Relaxed point defects in YGe3 (Cmcm)

Each is one defect in a periodic cell, named by the atoms that it adds and removes. Nearby atoms may have rearranged, and its site needn't be the most stable one. Unless it was free, the lattice is the bulk crystal's, which may come from another functional.

One Y vacancy (Ge54Y17), relaxed in r2SCAN:
71
Lattice="0 0 11.6887 6.0252 -10.5652 0 24.1007 -21.1304 0" pbc="T T T"
Ge 24.101 -25.204 0.974
Ge 22.101 -21.907 0.974
Y 16.043 -19.347 0.974
Y 20.108 -19.347 0.974
Ge 13.967 -17.12 0.974
Ge 18.076 -17.107 0.974
Ge 14.105 -14.647 0.974
Ge 8.025 -11.342 0.974
Ge 12.05 -11.345 0.974
Ge 4.109 -6.555 0.974
Ge 3.971 -4.081 0.974
Ge 6.025 -6.503 2.8
Ge 26.079 -27.628 2.929
Ge 26.11 -25.163 2.918
Y 24.101 -22.915 2.928
Ge 18.076 -20.324 2.917
Ge 22.199 -20.329 2.877
Ge 16.097 -17.063 2.929
Ge 16.066 -14.598 2.918
Y 10.043 -12.343 2.912
Y 14.057 -12.343 2.912
Ge 7.927 -9.764 2.877
Ge 12.05 -14.583 2.968
Ge 24.101 -25.214 4.874
Ge 22.088 -21.899 4.857
Y 20.105 -19.355 4.856
Ge 14.067 -17.108 4.9
Ge 18.076 -17.117 4.865
Ge 14.052 -14.648 4.852
Ge 12.05 -11.356 4.866
Ge 8.038 -11.334 4.857
Y 6.025 -8.77 4.866
Y 10.021 -8.79 4.856
Ge 4.008 -6.543 4.9
Ge 4.024 -4.082 4.852
Ge 26.113 -27.632 6.818
Ge 26.11 -25.167 6.818
Y 24.101 -22.914 6.818
Ge 18.076 -20.339 6.818
Ge 22.097 -20.337 6.818
Ge 16.063 -17.066 6.818
Ge 12.05 -14.578 6.818
Ge 16.066 -14.602 6.818
Y 10.037 -12.355 6.818
Y 14.064 -12.355 6.818
Ge 8.028 -9.772 6.818
Ge 6.025 -6.476 6.818
Ge 14.067 -17.108 8.736
Ge 4.008 -6.543 8.736
Ge 24.101 -25.214 8.763
Ge 22.088 -21.899 8.78
Y 20.105 -19.355 8.781
Ge 18.076 -17.117 8.772
Ge 14.052 -14.648 8.784
Ge 12.05 -11.356 8.771
Ge 8.038 -11.334 8.78
Y 6.025 -8.77 8.771
Y 10.021 -8.79 8.781
Ge 4.024 -4.082 8.784
Ge 26.079 -27.628 10.708
Ge 26.11 -25.163 10.719
Y 24.101 -22.915 10.709
Ge 18.076 -20.324 10.72
Ge 16.097 -17.063 10.708
Ge 12.05 -14.583 10.669
Ge 16.066 -14.598 10.719
Y 10.043 -12.343 10.725
Y 14.057 -12.343 10.725
Ge 22.199 -20.329 10.76
Ge 7.927 -9.764 10.76
Ge 6.025 -6.503 10.837

One Ge vacancy (Ge53Y18), relaxed in r2SCAN:
71
Lattice="0 0 11.6887 6.0252 -10.5652 0 24.1007 -21.1304 0" pbc="T T T"
Ge 22.127 -21.968 0.974
Y 20.126 -19.402 0.974
Ge 18.076 -17.33 0.974
Ge 14.033 -17.09 0.974
Ge 14.097 -14.625 0.974
Ge 7.999 -11.403 0.974
Ge 12.05 -11.334 0.974
Y 6.025 -8.785 0.974
Y 10 -8.837 0.974
Ge 4.043 -6.525 0.974
Ge 3.979 -4.06 0.974
Ge 25.958 -27.587 2.852
Ge 22.109 -20.363 2.921
Ge 18.076 -20.307 2.914
Ge 16.218 -17.022 2.852
Y 10.051 -12.334 2.912
Y 14.05 -12.334 2.912
Ge 8.016 -9.798 2.921
Ge 6.025 -6.481 2.901
Ge 26.182 -25.145 3.035
Y 24.101 -22.891 2.978
Ge 12.05 -14.578 2.951
Ge 15.994 -14.58 3.035
Ge 14.108 -14.65 4.843
Ge 3.968 -4.085 4.843
Ge 24.101 -25.189 4.87
Ge 22.079 -21.922 4.882
Y 16.067 -19.323 4.852
Y 20.084 -19.323 4.852
Ge 14.02 -17.11 4.936
Ge 18.076 -17.089 4.894
Ge 8.047 -11.357 4.882
Ge 12.05 -11.339 4.874
Y 6.025 -8.789 4.864
Ge 4.055 -6.545 4.936
Ge 26.093 -27.601 6.818
Ge 26.125 -25.136 6.818
Y 24.101 -22.908 6.818
Ge 18.076 -20.305 6.818
Ge 22.087 -20.319 6.818
Ge 16.083 -17.036 6.818
Ge 12.05 -14.579 6.818
Ge 16.051 -14.571 6.818
Y 10.063 -12.348 6.818
Y 14.038 -12.348 6.818
Ge 8.039 -9.753 6.818
Ge 6.025 -6.487 6.818
Ge 14.02 -17.11 8.7
Ge 18.076 -17.089 8.743
Ge 4.055 -6.545 8.7
Ge 24.101 -25.189 8.767
Ge 22.079 -21.922 8.755
Y 16.067 -19.323 8.785
Y 20.084 -19.323 8.785
Ge 14.108 -14.65 8.794
Ge 8.047 -11.357 8.755
Ge 12.05 -11.339 8.762
Y 6.025 -8.789 8.773
Ge 3.968 -4.085 8.794
Ge 26.182 -25.145 10.601
Ge 15.994 -14.58 10.601
Y 24.101 -22.891 10.658
Ge 22.109 -20.363 10.716
Ge 18.076 -20.307 10.722
Ge 12.05 -14.578 10.686
Y 10.051 -12.334 10.725
Y 14.05 -12.334 10.725
Ge 8.016 -9.798 10.716
Ge 6.025 -6.481 10.736
Ge 25.958 -27.587 10.785
Ge 16.218 -17.022 10.785
